Relaxed surfaces of V2Nb5N8 (Cmcm)

Miller indices refer to the conventional cell with roughly a = 6.0 Å, b = 10.3 Å, c = 10.3 Å. A slab's termination, or an adsorbate's site, needn't be the most stable one. Unless it was free, the lattice is the bulk crystal's, which may come from another functional.

A (112) slab (48 N, 30 Nb and 12 V atoms, net moment 13 μB), relaxed in r2SCAN with the first 32 atoms held:
90
Lattice="5.9809 0 0 0.0828 14.5365 0 0 0 25.6822" pbc="T T F"
V 4.548 5.485 11.024
V 1.599 12.754 11.024
N 3.078 14.239 11.289
N 0.167 14.253 11.268
N 1.539 3.379 11.375
N 4.554 3.423 11.37
Nb 1.531 1.242 11.629
Nb 4.545 1.216 11.655
Nb 0.088 7.872 12.263
Nb 3.023 7.886 12.25
N 3.068 5.741 12.511
N 5.98 5.72 12.525
N 1.576 9.461 12.554
N 4.541 9.456 12.598
V 0.041 3.657 12.841
Nb 3.032 3.657 12.841
Nb 0.083 10.925 12.841
V 3.073 10.925 12.841
N 1.605 12.395 13.084
N 4.57 12.389 13.128
N 0.084 1.594 13.157
N 2.996 1.572 13.171
Nb 3.124 13.965 13.432
Nb 6.059 13.978 13.419
Nb 1.519 6.098 14.027
Nb 4.532 6.071 14.053
N 1.509 3.891 14.312
N 4.525 3.935 14.307
N 3.068 7.611 14.393
N 5.98 7.598 14.414
V 1.516 1.828 14.658
V 4.548 9.097 14.658
V 4.554 2.454 7.582
N 3.091 3.536 7.613
N 6 3.56 7.629
N 1.641 6.888 7.914
N 4.517 7.024 7.859
Nb 4.528 5.133 8.128
Nb 1.579 4.893 8.185
N 4.57 13.095 8.745
Nb 0.076 11.635 8.83
Nb 3.082 11.593 8.834
N 0.067 9.523 8.866
N 3.076 9.466 8.877
N 1.574 13.137 8.85
Nb 0.145 7.534 9.032
V 3.026 7.624 9.095
N 4.569 1.493 9.306
V 6.05 14.445 9.309
Nb 3.082 14.471 9.324
N 1.533 1.465 9.453
N 3.126 5.205 9.637
N 5.987 5.258 9.613
Nb 0.111 3.068 9.828
Nb 3.013 3.057 9.815
Nb 1.571 9.739 10.43
Nb 4.549 9.748 10.454
N 1.587 7.644 10.628
N 4.528 7.579 10.647
N 0.09 11.312 10.799
N 3.053 11.277 10.831
N 0.063 10.568 14.915
N 3.077 10.581 14.891
N 1.625 14.292 15.007
N 4.566 14.257 14.975
Nb 4.558 12.118 15.238
Nb 1.59 12.14 15.293
Nb 3.015 4.218 15.937
Nb 5.98 4.25 15.926
N 2.918 2.025 16.085
N 0.06 2.065 16.074
N 1.486 5.85 16.248
N 4.514 5.83 16.256
Nb 3 7.285 16.328
V 0.098 7.377 16.343
Nb 5.995 14.528 16.422
V 2.827 0.106 16.658
N 4.562 8.68 16.78
N 3.07 12.417 16.84
Nb 3.06 10.194 16.87
Nb 6.03 10.199 16.895
N 6.011 12.377 16.885
N 1.541 8.709 16.956
Nb 4.474 2.382 17.558
Nb 1.489 2.49 17.702
N 1.539 0.395 17.806
N 4.442 0.251 17.876
V 4.487 12.856 17.936
N 3.031 3.64 18.037
N 5.928 3.607 18.075

A (112) slab (48 N, 30 Nb and 12 V atoms, net moment 13.1 μB), relaxed in r2SCAN with the first 36 atoms held:
90
Lattice="5.9809 0 0 0.0828 14.5365 0 0 0 25.4385" pbc="T T F"
N 4.459 0.234 10.678
N 1.493 0.278 10.673
N 2.948 3.941 10.78
N 0.036 3.954 10.759
V 1.516 5.44 11.024
V 4.548 12.708 11.024
N 0.084 6.939 11.268
N 2.996 6.925 11.289
N 1.539 10.602 11.375
N 4.554 10.646 11.37
Nb 1.531 8.465 11.629
Nb 4.545 8.439 11.655
Nb 0.005 0.559 12.263
Nb 2.94 0.572 12.25
N 5.98 12.942 12.525
N 3.068 12.964 12.511
N 1.493 2.148 12.554
N 4.459 2.142 12.598
V 2.99 3.611 12.841
Nb 5.981 3.611 12.841
Nb 3.032 10.88 12.841
V 6.022 10.88 12.841
N 1.522 5.081 13.084
N 4.488 5.075 13.128
N 0.084 8.817 13.157
N 2.996 8.795 13.171
Nb 3.041 6.651 13.432
Nb 5.976 6.664 13.419
Nb 1.519 13.321 14.027
Nb 4.532 13.294 14.053
N 1.509 11.114 14.312
N 4.525 11.157 14.307
N 2.985 0.297 14.393
N 5.897 0.284 14.414
V 4.465 1.783 14.658
V 1.516 9.051 14.658
V 4.53 9.634 7.51
N 3.069 10.756 7.583
N 5.989 10.77 7.588
V 1.568 1.67 7.722
N 4.561 14.218 7.823
N 1.64 14.289 7.768
Nb 4.524 12.292 8.05
Nb 1.553 12.141 8.123
N 4.498 5.783 8.705
N 2.978 2.129 8.83
N 0.051 2.174 8.774
Nb 0.041 4.333 8.793
Nb 2.969 4.32 8.812
N 1.489 5.851 8.82
Nb 5.957 0.012 9.126
V 3.068 14.479 9.207
V 5.962 7.146 9.286
Nb 2.995 7.18 9.324
N 4.555 8.73 9.285
N 1.533 8.695 9.444
N 3.095 12.476 9.581
N 5.991 12.466 9.576
Nb 0.096 10.296 9.802
Nb 3.008 10.307 9.794
Nb 1.499 2.402 10.43
Nb 4.475 2.393 10.387
N 5.963 3.234 14.884
N 3.01 3.256 14.871
N 4.484 6.904 15.017
N 1.54 6.959 15.022
Nb 1.516 4.794 15.242
Nb 4.484 4.807 15.26
Nb 3.014 11.456 15.917
Nb 5.978 11.466 15.921
N 0.094 9.269 16.04
N 2.881 9.287 16.018
N 1.489 13.087 16.245
V 5.98 0.06 16.34
N 4.519 13.069 16.255
Nb 3.005 14.526 16.33
Nb 5.898 7.03 16.568
V 2.927 6.992 16.72
N 4.479 1.391 16.778
N 5.988 5.034 16.807
N 2.972 5.099 16.806
N 1.469 1.413 16.933
Nb 2.97 2.941 16.859
Nb 5.984 2.913 16.86
Nb 4.478 9.641 17.515
Nb 1.506 9.643 17.627
N 1.568 7.549 17.748
N 4.399 7.586 17.745
N 3.009 10.831 18.018
N 5.951 10.799 18.04

A (111) slab (48 N, 30 Nb and 12 V atoms, net moment 10.4 μB), relaxed in r2SCAN with the first 34 atoms held:
90
Lattice="5.9809 0 0 -2.9491 11.4706 0 0 0 28.5773" pbc="T T F"
N 2.996 0.445 11.648
N 0.084 0.461 11.628
N 1.509 3.005 11.995
N 4.525 3.045 11.976
Nb 0.092 9.964 12.575
Nb 3.027 9.972 12.558
N -1.427 8.365 12.742
N 1.539 8.373 12.785
V 1.516 1.159 12.977
V 0.041 6.894 12.977
Nb 3.032 6.894 12.977
N 1.509 5.423 13.212
N 4.525 5.415 13.169
Nb -0.009 3.824 13.379
Nb 3.037 3.815 13.396
N 1.539 10.743 13.978
N -1.427 10.782 13.959
N 0.036 1.873 14.306
N 2.948 1.856 14.326
Nb -1.436 8.78 14.928
Nb 1.531 8.796 14.895
N 0.084 7.234 15.036
N 2.996 7.228 15.061
Nb 0 0 15.28
V 2.99 0 15.28
V 1.516 5.735 15.28
N 0.036 4.242 15.499
N 2.948 4.236 15.524
Nb 4.468 2.691 15.631
Nb 1.501 2.674 15.664
N 0.084 9.614 16.233
N 2.996 9.598 16.253
N 1.493 0.728 16.582
N 4.459 0.688 16.601
N 4.537 5.254 7.609
Nb 0.063 0.744 8.1
Nb 3.054 0.744 8.104
N -1.392 10.64 8.076
N 1.599 10.666 8.082
N 1.547 7.646 8.283
Nb 0.122 9.179 8.51
V 3.012 9.15 8.465
V 4.539 3.733 8.55
N -1.447 7.787 8.569
Nb 0.014 6.233 8.818
Nb 3.072 6.248 8.789
N 1.538 1.6 9.307
N 4.559 1.653 9.293
N 0.017 4.207 9.676
N 3.06 4.216 9.656
Nb -1.427 11.103 10.277
N 0.063 9.524 10.431
N 3.105 9.565 10.437
Nb 1.612 11.114 10.358
V 0.021 2.289 10.635
Nb 3.045 2.292 10.678
V -1.462 8.018 10.657
N 0.01 6.566 10.889
N 3.061 6.583 10.862
Nb 1.523 5 11.008
Nb 4.536 4.998 11.068
Nb -0.01 7.661 17.203
Nb 3.042 7.652 17.213
N 1.534 6.047 17.382
N -1.489 6.063 17.458
Nb 0.038 4.574 17.612
V 3.011 4.59 17.644
V 1.503 10.326 17.631
N 1.502 3.098 17.774
N 4.461 3.1 17.833
Nb 2.956 1.517 17.95
Nb 0.004 1.51 17.973
N -1.498 8.397 18.646
N 1.51 8.474 18.602
N 0.06 11.039 18.881
N 2.954 11.028 18.888
N -0.081 4.878 19.623
N 3.066 4.889 19.623
Nb -1.487 6.447 19.574
Nb 1.501 6.359 19.608
V 4.409 3.342 19.81
Nb 1.478 0.491 20.043
V 2.889 9.018 19.99
Nb 0.036 9.056 20.017
N 3.023 1.855 20.141
Nb 4.472 0.337 20.225
N -0.117 1.849 20.152
N 2.968 7.429 20.701
N 0.029 7.307 20.751
N 1.6 9.928 21.001

A (021) slab (48 N, 30 Nb and 12 V atoms, net moment 12.7 μB), relaxed in r2SCAN with the first 34 atoms held:
90
Lattice="5.9394 0 0 -2.9697 11.4868 0 0 0 28.6455" pbc="T T F"
N 0 5.008 12.021
N 2.97 5.046 11.993
N -1.502 7.62 12.319
N 1.502 7.62 12.319
Nb 2.97 3.048 12.942
Nb 0 3.066 12.906
N 1.467 1.5 13.063
N 4.472 1.5 13.063
Nb 0 0 13.291
V -1.485 5.743 13.291
V 1.485 5.743 13.291
N -1.502 9.987 13.518
N 1.502 9.987 13.518
Nb 0 8.439 13.639
Nb 2.97 8.42 13.675
N 1.467 3.866 14.262
N 4.472 3.866 14.262
N 0 6.441 14.588
N 2.97 6.479 14.56
Nb 1.529 1.893 15.223
Nb 4.411 1.893 15.223
N 0 0.285 15.401
N 2.97 0.285 15.448
Nb 0 4.57 15.606
V -1.485 10.314 15.606
V 1.485 10.314 15.606
N 0 8.855 15.811
N 2.97 8.855 15.764
Nb -1.529 7.248 15.989
Nb 1.529 7.248 15.989
N 0 2.699 16.624
N 2.97 2.662 16.652
N 1.467 5.274 16.95
N 4.472 5.274 16.95
N 2.97 7.357 7.575
N -1.513 9.846 7.835
N 1.513 9.846 7.835
Nb 2.97 5.513 8.31
N 1.544 3.923 8.399
N 4.396 3.923 8.399
Nb 0 5.34 8.495
V -1.592 8.272 8.579
V 1.592 8.272 8.579
Nb 2.97 2.409 8.743
N 1.556 0.862 8.906
N 4.384 0.862 8.906
Nb 0 10.77 8.987
Nb 2.97 10.879 8.968
N -1.489 6.223 9.67
N 1.489 6.223 9.67
N 0 8.835 9.879
N 2.97 8.802 9.934
Nb 1.443 4.25 10.604
Nb 4.496 4.25 10.604
N 2.97 2.646 10.72
N 0 2.638 10.812
V 1.461 1.173 10.953
V 4.478 1.173 10.953
Nb 2.97 6.881 10.971
N 0 11.199 11.075
N 2.97 11.21 11.153
Nb -1.436 9.592 11.335
Nb 1.436 9.592 11.335
Nb 2.97 0.728 17.523
Nb 0 0.715 17.583
N -1.501 10.655 17.677
N 1.501 10.655 17.677
V 1.512 3.408 17.97
V 4.427 3.408 17.97
Nb 0 9.219 17.982
Nb 2.97 6.085 18.221
N -1.464 7.631 18.153
N 1.464 7.631 18.153
Nb 0 6.088 18.287
N 1.507 1.492 18.95
N 4.432 1.492 18.95
N 0 4.106 19.247
N 2.97 4.103 19.214
Nb -1.459 10.825 19.816
Nb 1.459 10.825 19.816
V -1.526 7.982 20.094
V 1.526 7.982 20.094
Nb 2.97 2.003 20.193
N 0 9.261 20.173
N 2.97 9.446 20.269
Nb 1.487 4.984 20.436
Nb 4.453 4.984 20.436
N 0 6.519 20.5
N 2.97 6.542 20.476
N 2.97 0.301 21.053

A (110) slab (32 N, 20 Nb and 8 V atoms, net moment 13.4 μB), relaxed in r2SCAN with the first 30 atoms held:
60
Lattice="5.9809 0 0 0 10.2467 0 0 0 25.9906" pbc="T T F"
Nb 1.501 2.562 10.829
Nb 4.468 2.562 10.792
N 1.522 6.332 10.816
N 1.522 9.038 10.816
N 4.488 6.359 10.851
N 4.488 9.011 10.851
Nb 0 0 11.687
V 2.99 0 11.687
Nb 0 5.123 11.687
V 2.99 5.123 11.687
N 1.493 1.235 12.523
N 1.493 3.888 12.523
Nb 4.48 7.685 12.545
N 4.459 1.209 12.558
N 4.459 3.915 12.558
Nb 1.513 7.685 12.583
Nb 0.005 2.562 13.445
Nb 2.94 2.562 13.426
N 3.033 6.353 13.373
N 5.945 6.359 13.398
N 3.033 9.017 13.373
N 5.945 9.011 13.398
V 4.465 0 14.265
V 4.465 5.123 14.265
N 2.985 1.235 15.132
N 2.985 3.888 15.132
Nb 0.009 7.685 15.103
Nb 2.944 7.685 15.085
N 5.897 1.23 15.156
N 5.897 3.894 15.156
Nb 1.514 7.685 7.536
Nb 4.515 7.685 7.684
N 0.118 6.378 8.225
N 2.961 6.382 8.217
N 0.118 8.992 8.225
N 2.961 8.988 8.217
V 1.595 5.172 9.196
V 1.595 10.198 9.196
Nb 3.038 7.685 10.004
Nb 5.98 7.685 9.971
N 0.074 1.215 10.077
N 2.946 1.196 10.106
N 0.074 3.909 10.077
N 2.946 3.928 10.106
Nb 1.427 2.562 15.936
Nb 4.46 2.562 15.993
N 4.459 6.325 15.961
N 4.459 9.045 15.961
N 1.467 6.368 16.05
N 1.467 9.002 16.05
Nb 2.883 0.025 16.662
V 5.972 0.041 16.668
Nb 2.883 5.099 16.662
V 5.972 5.082 16.668
N 1.433 1.18 17.72
N 4.436 1.173 17.74
N 1.433 3.943 17.72
N 4.436 3.95 17.74
Nb 2.968 2.562 18.404
Nb 5.924 2.562 18.399

A (011) slab (48 N, 30 Nb and 12 V atoms, net moment 12 μB), relaxed in r2SCAN with the first 32 atoms held:
90
Lattice="5.9394 0 0 0 14.5878 0 0 0 25.7199" pbc="T T F"
Nb 0 0 11.037
Nb 2.97 7.294 11.037
N 1.467 1.495 11.297
N 4.472 1.495 11.297
N 0 5.152 11.423
N 2.97 5.197 11.408
Nb 0 3.03 11.646
Nb 2.97 3.001 11.674
Nb 1.441 9.711 12.25
Nb 4.498 9.711 12.25
N 1.502 7.534 12.535
N 4.437 7.534 12.535
N 0 11.307 12.547
N 2.97 11.292 12.591
V 1.485 5.446 12.86
V 4.455 5.446 12.86
V 1.485 12.74 12.86
V 4.455 12.74 12.86
N 0 14.188 13.129
N 1.467 3.358 13.185
N 4.472 3.358 13.185
N 2.97 14.173 13.173
Nb 1.529 1.181 13.47
Nb 4.411 1.181 13.47
Nb 0 7.891 14.046
Nb 2.97 7.863 14.074
N 0 5.696 14.311
N 2.97 5.74 14.297
N 1.502 9.398 14.423
N 4.437 9.398 14.423
Nb 0 3.599 14.683
Nb 2.97 10.893 14.683
N 1.45 5.498 7.645
N 4.489 5.498 7.645
Nb 0 10.853 7.675
N 0 8.865 7.808
Nb 2.97 6.665 8.026
N 2.97 8.757 7.961
Nb 0 6.735 8.116
N 2.97 0.468 8.8
N 0 0.552 8.813
N 1.484 11.31 8.817
N 4.456 11.31 8.817
Nb 1.47 13.606 8.845
Nb 4.469 13.606 8.845
V 1.554 9.06 9.169
V 4.385 9.06 9.169
V 1.498 1.791 9.379
V 4.441 1.791 9.379
N 0 3.248 9.474
N 2.97 3.232 9.482
N 1.501 7.068 9.611
N 4.439 7.068 9.611
Nb 1.465 4.847 9.773
Nb 4.474 4.847 9.773
Nb 0 11.549 10.447
Nb 2.97 11.549 10.399
N 0 9.446 10.682
N 2.97 9.408 10.66
N 1.509 13.066 10.827
N 4.43 13.066 10.827
N 1.462 12.399 14.874
N 4.478 12.399 14.874
N 2.97 1.419 15.119
N 0 1.486 15.082
Nb 0 13.929 15.26
Nb 2.97 13.926 15.276
Nb 1.54 6.055 15.888
Nb 4.4 6.055 15.888
N 1.465 3.881 16.095
N 4.475 3.881 16.095
N 2.97 7.657 16.235
N 0 7.644 16.429
V 1.501 9.206 16.404
V 4.439 9.206 16.404
V 1.588 1.419 16.649
V 4.351 1.419 16.649
N 1.485 14.181 16.845
N 4.454 14.181 16.845
N 2.97 10.448 16.939
N 0 10.521 16.915
Nb 1.474 12 16.864
Nb 4.466 12 16.864
Nb 2.97 4.131 17.524
Nb 0 3.89 17.604
N 0 2 17.753
N 2.97 2.096 17.757
N 1.477 5.501 18.144
N 4.462 5.501 18.144
Nb 0 6.707 18.251
